Relaxed point defects in W3O8Zn3 (R3m)

Each is one defect in a periodic cell, named by the atoms that it adds and removes. Nearby atoms may have rearranged, and its site needn't be the most stable one. Unless it was free, the lattice is the bulk crystal's, which may come from another functional.

One interstitial Zn atom (O48W18Zn19, charge -4), loosely relaxed in r2SCAN:
85
Lattice="-2.8887 -8.3389 5.3732 -8.666 1.6678 5.3732 -8.666 -1.6678 -5.3732" pbc="T T T"
O -10.034 -2.41 -3.798
W -8.602 -3.563 -2.669
O -8.627 -1.615 -1.624
O -5.746 -1.452 -1.382
O -11.54 -1.506 -1.276
O -9.875 -4.21 -1.224
O -7.251 -4.154 -1.209
Zn -11.595 -3.424 -1.045
Zn -5.666 -3.231 -0.734
Zn -8.583 -4.946 0.139
Zn -0.14 -0.092 0.132
Zn -14.628 -5.011 0.152
Zn -14.532 -1.671 0.434
Zn -8.611 -1.631 0.388
Zn -11.602 -6.709 0.53
Zn -2.919 -1.636 0.819
O -11.606 -3.386 0.942
O -8.709 -8.333 1.036
O -5.741 -3.316 1.201
O -8.669 -3.35 1.343
O -12.998 -0.774 1.287
O -10.15 -0.779 1.27
O -13.104 -5.821 1.436
O -10.071 -5.827 1.355
O -7.251 -5.787 1.411
O -14.469 -3.399 1.403
O -15.989 -0.773 1.424
O -7.134 -0.783 1.404
O -11.591 -8.429 1.465
O -15.763 -5.783 1.581
O -4.459 -0.74 1.599
O -2.935 -3.018 2.349
W -10.327 -4.051 2.424
W -11.573 -1.875 2.356
W -7.43 -9.039 2.489
W -8.675 -6.891 2.514
W -12.814 -4.041 2.489
W -9.906 -9.051 2.562
W -7.09 -4.032 2.6
W -15.692 -9.037 2.687
W -13.191 -9.03 2.662
W -14.425 -6.881 2.658
W -16.04 -3.982 2.726
W -5.861 -1.891 2.693
W -18.623 -4.142 2.774
W -4.585 -4.069 2.768
O -11.583 -0.008 3.319
O -8.72 -5.005 3.386
O -10.217 -2.518 3.733
O -14.364 -4.967 3.765
O -12.899 -2.523 3.805
O -5.831 -0.006 3.803
O -11.56 -4.827 3.88
O -9.942 -7.577 3.991
O -7.373 -7.582 3.966
O -4.287 -7.616 3.996
O -2.96 -5.046 3.951
O -15.746 -7.544 4.093
O -13.079 -7.537 4.073
O -5.925 -4.857 4.091
O -7.218 -2.585 4.085
O -8.784 0.106 4.07
O -17.198 -4.75 4.209
O -4.662 -2.556 4.202
Zn -17.435 -6.654 4.399
Zn -5.83 -6.69 4.591
Zn -11.457 -6.606 4.586
Zn -8.79 -1.696 4.704
Zn -11.624 -1.99 5.267
Zn -14.435 -8.277 5.456
Zn -8.626 -8.305 5.477
Zn -10.619 -4.056 5.637
Zn -14.372 -4.915 5.821
Zn -8.642 -5.028 6.115
O -5.8 -6.674 6.538
O -11.511 -6.617 6.526
O -8.668 -1.684 6.633
O -14.44 -6.686 6.701
O -8.642 -6.839 6.931
O -13.053 -4.103 7.047
W -12.81 -7.388 7.916
O -9.615 -4.453 7.888
W -10.365 -7.426 8.047
W -11.53 -5.148 8.085
O -10.36 -6.067 9.567

One interstitial Zn atom (O48W18Zn19, charge +1, atomic moments summing to 0.9 μB), loosely relaxed in r2SCAN:
85
Lattice="-2.8887 -8.3389 5.3732 -8.666 1.6678 5.3732 -8.666 -1.6678 -5.3732" pbc="T T T"
Zn -8.733 -1.65 -5.286
O -10.034 -2.492 -3.888
W -8.658 -3.564 -2.71
O -8.692 -1.696 -1.605
O -9.982 -4.253 -1.307
O -11.582 -1.512 -1.335
O -7.423 -4.317 -1.136
O -5.763 -1.461 -1.126
Zn -11.56 -3.327 -0.769
Zn -5.807 -3.34 -0.614
Zn -14.453 -5.02 0.148
Zn -14.437 -1.661 0.093
Zn -11.543 0.012 0.105
Zn -8.722 -5.046 0.193
Zn -5.789 0.035 0.157
Zn -11.579 -6.692 0.502
Zn -8.688 -1.696 0.498
Zn -2.899 -1.683 0.505
O -8.684 -8.375 1.179
O -11.56 -3.352 1.178
O -5.795 -3.387 1.228
O -16.007 -0.812 1.236
O -12.94 -0.833 1.318
O -14.446 -3.398 1.373
O -11.535 -8.439 1.49
O -15.832 -5.774 1.498
O -13.064 -5.778 1.498
O -10.084 -5.811 1.518
O -7.304 -5.815 1.527
O -8.694 -3.427 1.531
O -2.891 -3.412 1.531
O -10.217 -0.825 1.472
O -7.183 -0.823 1.457
O -4.405 -0.816 1.468
Zn -14.531 -1.625 2.432
W -15.682 -9.058 2.585
W -13.197 -9.07 2.626
W -14.445 -6.904 2.629
W -8.678 -6.914 2.646
W -5.795 -1.918 2.632
W -9.923 -9.14 2.658
W -7.442 -9.098 2.665
W -18.595 -4.074 2.663
W -16.1 -4.067 2.684
W -12.809 -4.058 2.667
W -10.317 -4.068 2.658
W -7.038 -4.072 2.692
W -4.546 -4.069 2.687
W -11.566 -1.908 2.653
O -5.794 0.002 3.606
O -14.45 -5.014 3.775
O -8.689 -5.022 3.794
O -2.896 -5.019 3.787
O -11.562 -0.026 3.758
O -15.768 -7.609 4.036
O -10.008 -7.632 4.032
O -7.356 -7.603 4.044
O -8.682 0.149 4.023
O -13.157 -7.604 4.064
O -4.211 -7.604 4.054
O -17.353 -4.876 4.08
O -11.566 -4.847 4.075
O -5.79 -4.836 4.133
O -10.256 -2.588 4.066
O -7.092 -2.568 4.094
O -4.49 -2.563 4.087
O -12.84 -2.602 4.188
Zn -17.351 -6.713 4.604
Zn -11.568 -6.689 4.559
Zn -5.788 -6.682 4.571
Zn -8.681 -1.656 4.619
Zn -11.551 -3.342 5.551
Zn -14.467 -5.003 5.884
Zn -8.667 -4.986 5.875
O -11.607 -6.668 6.492
O -5.754 -6.666 6.504
O -8.675 -1.685 6.566
O -8.681 -6.743 6.804
O -14.5 -6.77 6.854
O -12.958 -4.127 6.872
O -10.187 -4.122 6.86
W -12.833 -7.404 7.987
W -10.35 -7.396 7.95
W -11.583 -5.242 7.993
O -10.261 -5.942 9.395

One interstitial Zn atom (O48W18Zn19, charge -3, atomic moments summing to 0.8 μB), loosely relaxed in r2SCAN:
85
Lattice="-2.8887 -8.3389 5.3732 -8.666 1.6678 5.3732 -8.666 -1.6678 -5.3732" pbc="T T T"
Zn -8.787 -1.799 -5.203
O -10.032 -2.429 -3.732
W -9.907 -5.707 -2.551
W -8.601 -3.541 -2.632
O -8.625 -1.606 -1.595
O -5.759 -1.451 -1.35
O -9.883 -4.176 -1.176
O -7.248 -4.192 -1.209
O -11.539 -1.484 -1.245
Zn -11.609 -3.388 -1.037
Zn -5.656 -3.242 -0.74
Zn -8.561 -5 0.145
Zn -14.545 -1.679 0.447
Zn -8.601 -1.618 0.414
Zn -11.628 -6.725 0.525
Zn -2.926 -1.581 0.775
O -11.653 -3.396 0.911
O -8.71 -8.344 1.079
O -5.72 -3.316 1.191
O -10.065 -5.859 1.323
O -8.645 -3.363 1.306
O -13.02 -0.761 1.292
O -10.149 -0.769 1.267
O -13.133 -5.829 1.42
O -7.219 -5.81 1.402
O -14.504 -3.407 1.414
O -7.134 -0.759 1.438
O -11.593 -8.443 1.476
O -15.986 -0.783 1.464
O -15.805 -5.783 1.619
O -4.458 -0.726 1.628
O -2.91 -3.128 2.216
W -10.326 -4.065 2.348
W -11.591 -1.88 2.316
W -7.438 -9.05 2.522
W -8.677 -6.894 2.531
W -12.821 -4.05 2.474
W -9.916 -9.044 2.597
W -7.071 -4.04 2.583
W -15.689 -9.03 2.721
W -13.184 -9.021 2.69
W -14.42 -6.871 2.676
W -16.046 -3.998 2.725
W -5.85 -1.9 2.693
W -4.577 -4.069 2.765
O -8.72 -4.996 3.34
O -11.595 -0.038 3.322
O -10.155 -2.488 3.58
O -14.369 -4.964 3.766
O -11.539 -4.859 3.82
O -12.884 -2.521 3.789
O -5.832 -0.007 3.821
O -2.981 -5.043 3.947
O -9.939 -7.564 4.021
O -7.374 -7.58 3.99
O -4.296 -7.684 4.104
O -15.748 -7.529 4.115
O -13.08 -7.52 4.089
O -5.919 -4.87 4.091
O -7.21 -2.595 4.074
O -8.747 0.084 4.085
O -17.231 -4.826 4.176
O -4.639 -2.573 4.187
Zn -17.416 -6.683 4.505
Zn -5.833 -6.695 4.628
Zn -11.458 -6.601 4.624
Zn -8.816 -1.745 4.731
Zn -11.593 -1.953 5.246
Zn -10.468 -4.002 5.346
Zn -8.624 -8.287 5.503
Zn -14.431 -8.244 5.476
Zn -5.975 -3.359 5.521
Zn -14.309 -4.915 5.846
Zn -8.62 -5.05 6.089
O -5.806 -6.674 6.569
O -11.532 -6.607 6.562
O -14.433 -6.678 6.747
O -8.67 -1.646 6.652
O -8.658 -6.789 6.995
O -12.868 -4.08 6.977
O -10.015 -4.247 7.527
W -12.828 -7.422 7.956
W -10.358 -7.422 8.069
W -11.611 -5.235 8.145
O -10.33 -6.023 9.57

One interstitial Zn atom (O48W18Zn19, charge -5, atomic moments summing to 0.9 μB), loosely relaxed in r2SCAN:
85
Lattice="-2.8887 -8.3389 5.3732 -8.666 1.6678 5.3732 -8.666 -1.6678 -5.3732" pbc="T T T"
Zn -8.791 -1.765 -5.246
O -10.009 -2.392 -3.79
W -8.585 -3.547 -2.654
W -9.969 -5.754 -2.592
O -8.622 -1.595 -1.621
O -5.756 -1.438 -1.394
O -11.54 -1.49 -1.283
O -9.834 -4.179 -1.182
O -7.228 -4.157 -1.207
Zn -11.59 -3.413 -1.064
Zn -5.657 -3.208 -0.744
Zn -14.596 -5.037 0.127
Zn -8.561 -4.943 0.149
Zn -14.536 -1.683 0.431
Zn -8.613 -1.638 0.398
Zn -11.594 -6.689 0.508
Zn -2.909 -1.607 0.818
O -11.6 -3.391 0.942
O -8.705 -8.321 1.023
O -5.735 -3.306 1.181
O -13.008 -0.781 1.286
O -10.169 -0.806 1.263
O -13.102 -5.822 1.426
O -10.069 -5.82 1.358
O -7.248 -5.797 1.401
O -14.471 -3.409 1.394
O -8.67 -3.351 1.36
O -15.976 -0.764 1.426
O -7.116 -0.785 1.355
O -11.591 -8.41 1.453
O -15.776 -5.78 1.553
O -4.464 -0.713 1.58
W -10.329 -4.049 2.441
W -11.581 -1.885 2.362
W -7.431 -9.04 2.483
W -8.67 -6.88 2.508
W -12.812 -4.045 2.487
O -2.89 -2.849 2.457
W -9.909 -9.035 2.55
W -14.433 -6.87 2.648
W -7.054 -4.022 2.592
W -15.7 -9.032 2.679
W -13.187 -9.019 2.658
W -4.498 -4.078 2.707
W -16.044 -3.974 2.714
W -5.853 -1.896 2.684
O -11.612 -0.034 3.33
O -8.702 -4.999 3.4
O -14.378 -4.969 3.755
O -12.904 -2.527 3.812
O -10.249 -2.514 3.759
O -5.808 -0.014 3.808
O -2.945 -5.04 3.933
O -11.578 -4.838 3.885
O -4.307 -7.667 4.021
O -9.946 -7.559 3.979
O -7.375 -7.579 3.961
O -5.869 -4.875 4.035
O -15.751 -7.534 4.085
O -13.088 -7.525 4.067
O -7.202 -2.609 4.105
O -8.77 0.067 4.119
O -17.202 -4.738 4.198
O -4.652 -2.58 4.187
Zn -17.447 -6.641 4.363
Zn -5.822 -6.69 4.574
Zn -11.459 -6.602 4.615
Zn -8.784 -1.748 4.712
Zn -11.656 -1.985 5.331
Zn -14.44 -8.281 5.453
Zn -8.63 -8.285 5.471
Zn -10.732 -4.057 5.725
Zn -14.391 -4.954 5.811
Zn -8.698 -5.003 6.105
O -11.536 -6.694 6.544
O -5.801 -6.665 6.53
O -8.678 -1.656 6.641
O -14.444 -6.715 6.71
O -8.644 -6.814 6.93
O -13.096 -4.195 7.065
W -12.807 -7.45 7.95
O -9.656 -4.408 7.863
W -10.361 -7.479 8.055
W -11.552 -5.197 8.077
O -10.343 -6.085 9.558

One interstitial W atom (O48W19Zn18, charge +2), loosely relaxed in r2SCAN:
85
Lattice="-2.8887 -8.3389 5.3732 -8.666 1.6678 5.3732 -8.666 -1.6678 -5.3732" pbc="T T T"
Zn -8.654 -1.712 -5.219
O -10.024 -2.474 -3.902
W -8.616 -3.563 -2.808
W -10.075 -5.696 -2.62
O -8.648 -1.712 -1.644
O -7.377 -4.272 -1.335
O -9.958 -4.154 -1.337
O -11.554 -1.538 -1.265
O -5.787 -1.499 -1.278
Zn -11.606 -3.362 -0.744
Zn -5.829 -3.314 -0.741
Zn -8.689 -5.011 0.11
Zn -14.487 -5.019 0.18
Zn -11.566 -0.05 0.173
Zn -5.755 -0.001 0.165
Zn -8.685 -1.674 0.312
Zn -14.493 -1.686 0.471
Zn -2.861 -1.717 0.519
Zn -11.584 -6.713 0.554
O -16.622 -2.886 0.834
O -8.656 -8.341 1.163
O -11.577 -3.366 1.194
O -5.797 -3.352 1.193
O -7.34 -5.78 1.443
O -11.554 -8.443 1.503
O -13.047 -5.802 1.547
O -10.049 -5.775 1.451
O -8.702 -3.363 1.455
O -12.924 -0.849 1.504
O -10.106 -0.845 1.543
O -7.236 -0.799 1.49
O -4.425 -0.819 1.507
O -15.897 -0.728 1.538
O -15.697 -5.857 1.576
O -14.362 -3.41 1.604
O -3.049 -3.379 1.68
W -8.658 -6.904 2.647
W -16.022 -4.047 2.594
W -15.681 -9.08 2.674
W -13.193 -9.096 2.664
W -7.422 -9.069 2.66
W -9.902 -9.041 2.656
W -14.409 -6.94 2.712
W -12.797 -4.098 2.686
W -10.322 -4.099 2.655
W -7.08 -4.069 2.651
W -4.629 -4.08 2.735
W -11.586 -1.91 2.669
W -5.802 -1.901 2.672
Zn -8.621 -1.603 3.053
O -8.69 -5.043 3.716
O -14.458 -5.015 3.819
O -11.567 -0.027 3.767
O -5.792 0.008 3.768
O -3.037 -5.044 3.873
O -17.341 -4.881 3.955
O -8.677 0.136 4.019
O -13.109 -7.666 4.141
O -15.735 -7.62 4.12
O -9.948 -7.584 4.104
O -7.361 -7.594 4.085
O -4.208 -7.619 4.12
O -11.549 -4.849 4.124
O -5.912 -4.848 4.137
O -12.889 -2.572 4.088
O -10.197 -2.597 4.104
O -7.205 -2.578 4.082
O -4.564 -2.583 4.146
Zn -17.325 -6.688 4.6
Zn -11.538 -6.7 4.617
Zn -5.786 -6.687 4.643
Zn -11.93 -3.43 5.57
Zn -8.5 -5.035 5.845
Zn -14.541 -5.06 5.883
W -9.271 -2.464 5.869
O -11.585 -6.601 6.548
O -5.762 -6.68 6.573
O -10.347 -4.029 6.798
O -14.453 -6.788 6.855
O -8.654 -6.725 6.859
O -13.073 -4.165 6.955
W -12.824 -7.356 8.023
W -10.31 -7.321 8.01
W -11.611 -5.214 8.071
O -10.278 -5.914 9.485

One interstitial W atom (O48W19Zn18, charge +4), loosely relaxed in r2SCAN:
85
Lattice="-2.8887 -8.3389 5.3732 -8.666 1.6678 5.3732 -8.666 -1.6678 -5.3732" pbc="T T T"
O -10.054 -2.413 -3.858
W -8.675 -3.478 -2.717
O -8.654 -1.59 -1.591
O -5.773 -1.511 -1.361
O -9.99 -4.19 -1.328
O -7.376 -4.187 -1.316
O -11.492 -1.467 -1.251
Zn -11.574 -3.304 -0.778
Zn -5.78 -3.341 -0.787
Zn -14.363 -4.989 0.126
Zn -8.68 -4.97 0.109
Zn -11.571 -9.92 0.177
Zn -5.872 -0.417 0.223
Zn -11.538 0.048 0.166
Zn -11.581 -6.642 0.456
Zn -14.444 -1.636 0.528
Zn -8.732 -1.635 0.484
Zn -2.867 -1.627 0.499
O -8.668 -8.337 1.137
O -11.62 -3.272 1.143
O -5.738 -3.279 1.141
O -10.075 -5.768 1.405
O -7.284 -5.776 1.412
O -15.953 -5.699 1.434
O -8.683 -3.378 1.421
O -11.576 -8.359 1.504
O -13.112 -5.783 1.496
O -14.468 -3.396 1.496
O -2.874 -3.412 1.46
O -15.957 -0.753 1.534
O -12.935 -0.769 1.522
O -10.189 -0.758 1.533
O -7.231 -0.831 1.577
O -4.379 -0.819 1.558
W -10.337 -4.03 2.544
W -9.927 -9.02 2.636
W -7.408 -9.028 2.627
W -8.672 -6.87 2.551
W -4.514 -4.051 2.621
W -18.605 -3.984 2.644
W -12.837 -4.032 2.628
W -7.014 -4.043 2.555
W -11.56 -1.853 2.649
W -15.691 -9.088 2.744
W -13.189 -9.018 2.665
W -14.48 -6.885 2.662
W -16.099 -3.986 2.651
W -5.773 -1.893 2.683
O -8.702 -4.875 3.574
O -14.474 -4.972 3.749
O -2.886 -4.977 3.747
O -11.571 0.031 3.782
O -5.796 -0.046 3.875
O -13.138 -7.511 4.047
O -7.358 -7.499 4.023
O -4.196 -7.529 4.048
O -11.542 -4.823 4.009
O -5.79 -4.831 4.013
O -15.746 -7.572 4.117
O -9.93 -7.517 4.053
O -17.351 -4.787 4.056
O -10.137 -2.659 4.063
O -7.143 -2.654 4.07
O -12.859 -2.558 4.05
O -4.461 -2.601 4.066
O -8.738 0.265 4.129
Zn -17.336 -6.621 4.565
Zn -11.541 -6.632 4.634
Zn -5.723 -6.619 4.636
Zn -8.618 -1.507 4.56
Zn -8.375 -6.345 5.36
W -8.751 -4.011 5.489
Zn -11.681 -3.312 5.484
Zn -14.446 -4.999 5.826
O -8.674 -1.541 6.531
O -11.53 -6.678 6.568
O -5.843 -6.674 6.572
O -12.91 -4.126 6.826
O -14.445 -6.706 6.868
O -10.078 -4.137 6.905
O -8.674 -6.94 7.109
W -12.836 -7.353 8.031
W -11.546 -5.212 8.023
W -10.326 -7.4 8.097
O -10.264 -5.888 9.467

One interstitial W atom (O48W19Zn18, charge -2, atomic moments summing to 1.8 μB), loosely relaxed in r2SCAN:
85
Lattice="-2.8887 -8.3389 5.3732 -8.666 1.6678 5.3732 -8.666 -1.6678 -5.3732" pbc="T T T"
Zn -8.704 -1.706 -5.273
W -8.634 -3.611 -2.808
O -8.645 -1.708 -2.031
O -5.747 -1.598 -1.526
O -11.514 -1.61 -1.372
O -7.355 -4.28 -1.256
O -9.928 -4.235 -1.315
Zn -11.503 -3.369 -0.644
Zn -6.944 -2.555 -0.274
Zn -5.853 -0.071 0.11
Zn -11.464 -0.043 0.067
Zn -14.439 -5.096 0.158
Zn -8.705 -4.942 0.189
Zn -11.529 -6.697 0.447
Zn -3.051 -1.846 0.381
Zn -14.357 -1.628 0.391
Zn -8.748 -1.655 0.714
O -8.626 -8.269 1.055
O -5.8 -3.356 1.219
O -11.562 -8.438 1.349
O -11.575 -3.312 1.302
O -1.41 -0.934 1.336
O -15.908 -0.836 1.321
O -12.86 -0.713 1.338
O -13.131 -5.999 1.378
O -14.46 -3.421 1.356
O -4.455 -0.87 1.427
O -15.845 -5.872 1.481
O -10.077 -5.778 1.474
O -7.29 -5.775 1.472
O -10.22 -0.758 1.53
O -2.855 -3.421 1.636
O -8.714 -3.484 1.718
O -7.098 -0.757 1.691
W -13.203 -9.181 2.507
W -9.894 -9.072 2.474
W -7.38 -9.017 2.522
W -15.691 -9.174 2.591
W -14.465 -7.037 2.575
W -8.68 -6.9 2.6
W -16.026 -4.112 2.636
W -12.849 -4.276 2.667
W -18.572 -4.073 2.655
W -7.019 -4.085 2.713
W -4.512 -4.079 2.685
W -5.756 -1.936 2.723
W -10.334 -4.047 2.789
W -11.539 -1.802 2.808
W -13.946 -2.42 3.303
O -11.47 0.175 3.653
O -14.499 -5.282 3.756
O -8.68 -5.067 3.839
O -2.854 -5.009 3.779
O -5.747 -0.025 3.789
O -15.735 -7.722 4.038
O -13.108 -7.712 3.965
O -9.976 -7.685 3.995
O -7.411 -7.635 4.041
O -4.161 -7.547 4.042
O -17.306 -4.861 4.057
O -5.764 -4.902 4.098
O -4.428 -2.626 4.142
O -8.664 0.175 4.056
O -11.601 -4.921 4.173
O -10.193 -2.584 4.209
O -7.05 -2.628 4.173
Zn -5.809 -6.754 4.526
Zn -17.252 -6.698 4.503
Zn -11.555 -6.793 4.574
O -12.565 -1.767 4.628
Zn -8.608 -1.638 4.604
Zn -11.643 -3.311 5.513
Zn -14.432 -4.94 5.807
Zn -8.687 -5.043 5.861
O -5.831 -6.805 6.445
O -11.472 -6.667 6.502
O -8.628 -1.753 6.532
O -8.659 -6.793 6.817
O -14.384 -6.692 6.775
O -10.161 -4.12 6.832
O -12.92 -4.124 6.858
W -10.269 -7.365 8.036
W -12.767 -7.329 7.975
W -11.506 -5.208 7.992
O -10.232 -5.893 9.454

One interstitial W atom (O48W19Zn18, charge -4), loosely relaxed in r2SCAN:
85
Lattice="-2.8887 -8.3389 5.3732 -8.666 1.6678 5.3732 -8.666 -1.6678 -5.3732" pbc="T T T"
O -10.152 -2.452 -3.87
W -8.732 -3.512 -2.674
W -7.064 -0.876 -2.661
O -8.771 -1.691 -1.521
O -11.652 -1.533 -1.313
O -10.048 -4.278 -1.228
O -7.465 -4.312 -1.172
O -5.719 -1.366 -1.08
Zn -5.684 -3.308 -0.874
Zn -11.609 -3.34 -0.679
Zn -14.348 -1.617 -0.191
Zn -11.707 -9.922 0.076
Zn -14.415 -5.154 0.067
Zn -8.735 -5.049 0.185
Zn -11.659 -0.052 0.19
Zn -8.716 -1.691 0.498
Zn -2.9 -1.718 0.487
Zn -11.553 -6.67 0.58
O -5.773 -3.393 1.082
O -8.666 -8.439 1.232
O -11.619 -3.283 1.247
O -14.476 -3.82 1.415
O -8.646 -3.42 1.444
O -7.207 -0.807 1.408
O -4.384 -0.803 1.405
O -16.331 -0.652 1.394
O -11.618 -8.399 1.512
O -15.85 -5.897 1.479
O -13.067 -5.858 1.533
O -10.069 -5.808 1.478
O -7.284 -5.798 1.452
O -2.877 -3.426 1.509
O -10.176 -0.771 1.465
O -12.817 -0.736 1.672
W -14.883 -1.926 2.076
W -5.779 -1.934 2.517
W -15.681 -9.053 2.553
W -7.034 -4.072 2.58
W -4.524 -4.07 2.589
W -13.21 -9.072 2.665
W -14.455 -6.902 2.662
W -8.643 -6.933 2.672
W -18.579 -4.064 2.715
W -16.06 -4.146 2.7
W -12.928 -4.005 2.738
W -10.295 -4.009 2.683
W -7.422 -9.017 2.778
W -11.486 -1.901 2.785
O -5.798 -0.007 3.362
O -8.632 -4.988 3.761
O -2.934 -5.037 3.779
O -14.494 -5.078 3.869
O -11.471 0.047 3.86
O -4.212 -7.571 4.028
O -5.771 -4.849 4.021
O -7.045 -2.575 4.001
O -4.482 -2.571 3.995
O -8.649 0.175 4.014
O -15.816 -7.649 4.055
O -13.209 -7.624 4.133
O -10.013 -7.591 4.057
O -17.384 -4.896 4.148
O -11.537 -4.841 4.094
O -7.343 -7.497 4.199
O -10.089 -2.575 4.186
O -12.649 -2.58 4.318
Zn -11.598 -6.677 4.498
Zn -5.755 -6.647 4.601
Zn -17.365 -6.718 4.681
Zn -8.542 -1.608 4.679
Zn -8.707 -8.228 5.527
Zn -11.397 -3.37 5.555
Zn -8.668 -4.971 5.793
Zn -14.458 -5.01 5.897
O -11.605 -6.643 6.463
O -5.724 -6.643 6.524
O -8.717 -1.708 6.589
O -8.689 -6.69 6.779
O -14.442 -6.744 6.853
O -10.151 -4.158 6.88
O -12.939 -4.148 6.855
W -10.358 -7.374 7.91
W -12.826 -7.394 7.972
W -11.567 -5.23 7.979
O -10.256 -5.94 9.392

One interstitial W atom (O48W19Zn18, charge +1, atomic moments summing to 0.9 μB), loosely relaxed in r2SCAN:
85
Lattice="-2.8887 -8.3389 5.3732 -8.666 1.6678 5.3732 -8.666 -1.6678 -5.3732" pbc="T T T"
Zn -8.663 -1.736 -5.208
O -10.037 -2.475 -3.905
W -8.615 -3.576 -2.79
W -10.055 -5.693 -2.607
O -8.656 -1.691 -1.643
O -7.377 -4.265 -1.302
O -9.954 -4.142 -1.316
O -11.553 -1.531 -1.256
O -5.793 -1.499 -1.282
Zn -11.609 -3.364 -0.762
Zn -5.814 -3.319 -0.75
Zn -8.687 -5.015 0.109
Zn -14.495 -5.015 0.188
Zn -11.568 -0.044 0.174
Zn -5.763 0.007 0.156
Zn -8.689 -1.668 0.304
Zn -11.595 -6.717 0.548
Zn -14.515 -1.728 0.477
Zn -2.876 -1.711 0.527
O -16.662 -2.982 0.902
O -8.657 -8.359 1.153
O -11.597 -3.369 1.174
O -5.785 -3.335 1.189
O -10.056 -5.794 1.429
O -7.325 -5.786 1.431
O -8.702 -3.357 1.429
O -11.56 -8.447 1.5
O -12.938 -0.844 1.496
O -10.108 -0.845 1.529
O -7.234 -0.787 1.475
O -4.438 -0.809 1.508
O -15.908 -0.742 1.517
O -15.667 -5.847 1.589
O -13.037 -5.808 1.558
O -14.351 -3.422 1.592
O -3.044 -3.336 1.716
W -9.907 -9.05 2.645
W -8.66 -6.912 2.622
W -10.315 -4.101 2.613
W -7.078 -4.066 2.635
W -16.037 -4.036 2.612
W -11.589 -1.911 2.644
W -15.679 -9.075 2.68
W -13.194 -9.097 2.665
W -7.426 -9.075 2.653
W -14.403 -6.931 2.718
W -12.787 -4.089 2.692
W -4.622 -4.068 2.735
W -5.81 -1.897 2.677
Zn -8.578 -1.576 3.043
O -8.683 -5.055 3.622
O -14.43 -5.014 3.831
O -11.571 -0.031 3.768
O -5.799 0.01 3.771
O -3.058 -5.04 3.895
O -17.34 -4.867 4.003
O -10.115 -2.563 3.986
O -8.679 0.139 4.039
O -13.098 -7.657 4.142
O -15.735 -7.611 4.124
O -9.956 -7.578 4.087
O -7.369 -7.591 4.076
O -4.225 -7.632 4.133
O -11.505 -4.814 4.139
O -5.916 -4.848 4.123
O -12.86 -2.559 4.098
O -7.214 -2.597 4.101
O -4.576 -2.578 4.154
Zn -17.333 -6.685 4.59
Zn -11.533 -6.666 4.616
Zn -5.796 -6.683 4.643
Zn -11.887 -3.369 5.593
W -9.272 -2.645 5.81
Zn -14.521 -5.055 5.875
Zn -8.493 -5.064 5.856
O -5.768 -6.675 6.575
O -11.59 -6.592 6.556
O -14.454 -6.787 6.851
O -8.655 -6.733 6.867
O -13.069 -4.147 6.949
O -10.397 -4.014 6.919
W -12.831 -7.362 8.03
W -10.322 -7.317 8.021
W -11.626 -5.208 8.09
O -10.292 -5.911 9.498

One interstitial W atom (O48W19Zn18, charge -1, atomic moments summing to 0.9 μB), loosely relaxed in r2SCAN:
85
Lattice="-2.8887 -8.3389 5.3732 -8.666 1.6678 5.3732 -8.666 -1.6678 -5.3732" pbc="T T T"
Zn -8.719 -1.707 -5.281
O -10.048 -2.618 -4.003
W -8.58 -3.597 -2.795
O -8.621 -1.714 -2.011
O -5.746 -1.652 -1.562
O -11.505 -1.613 -1.37
O -9.909 -4.224 -1.327
O -7.331 -4.282 -1.189
Zn -11.5 -3.376 -0.66
Zn -6.937 -2.507 -0.235
Zn -14.437 -5.104 0.143
Zn -5.843 -0.05 0.121
Zn -11.458 -0.041 0.065
Zn -8.718 -4.941 0.201
Zn -11.523 -6.702 0.437
Zn -3.042 -1.837 0.37
Zn -14.357 -1.589 0.35
Zn -8.762 -1.657 0.73
O -8.625 -8.25 1.056
O -5.807 -3.359 1.218
O -14.394 -3.402 1.347
O -11.588 -3.331 1.295
O -15.911 -0.82 1.289
O -12.864 -0.708 1.332
O -11.557 -8.437 1.354
O -13.114 -5.98 1.38
O -4.448 -0.873 1.422
O -15.821 -5.867 1.483
O -10.095 -5.763 1.501
O -7.305 -5.769 1.475
O -10.233 -0.765 1.542
O -2.853 -3.407 1.615
O -8.752 -3.479 1.741
O -7.096 -0.751 1.681
W -13.186 -9.188 2.517
W -9.896 -9.071 2.467
W -7.378 -9.012 2.52
W -15.679 -9.18 2.59
W -14.451 -7.044 2.58
W -8.683 -6.894 2.613
W -18.572 -4.056 2.646
W -15.973 -4.124 2.648
W -12.853 -4.299 2.651
W -7.025 -4.083 2.716
W -4.518 -4.076 2.679
W -5.76 -1.933 2.718
W -10.364 -4.032 2.8
W -11.574 -1.811 2.781
W -14.056 -2.391 3.232
O -11.485 0.152 3.666
O -14.482 -5.286 3.763
O -8.693 -5.061 3.848
O -2.849 -4.998 3.771
O -5.742 -0.024 3.77
O -15.725 -7.725 4.034
O -13.098 -7.716 3.971
O -9.972 -7.699 4.004
O -7.413 -7.645 4.046
O -4.166 -7.55 4.042
O -17.301 -4.882 4.009
O -5.765 -4.905 4.091
O -4.43 -2.625 4.133
O -8.667 0.163 4.051
O -11.621 -4.915 4.176
O -10.224 -2.582 4.208
O -7.051 -2.622 4.172
Zn -5.811 -6.754 4.535
Zn -17.252 -6.713 4.505
Zn -11.546 -6.796 4.582
O -12.638 -1.836 4.552
Zn -8.623 -1.648 4.617
Zn -11.651 -3.3 5.526
Zn -14.441 -4.95 5.836
Zn -8.683 -5.04 5.874
O -5.812 -6.811 6.452
O -11.481 -6.666 6.508
O -8.58 -1.754 6.55
O -8.651 -6.786 6.829
O -14.388 -6.696 6.785
O -12.922 -4.121 6.857
O -10.151 -4.111 6.851
W -10.272 -7.366 8.035
W -12.771 -7.333 7.981
W -11.508 -5.209 7.996
O -10.234 -5.897 9.454
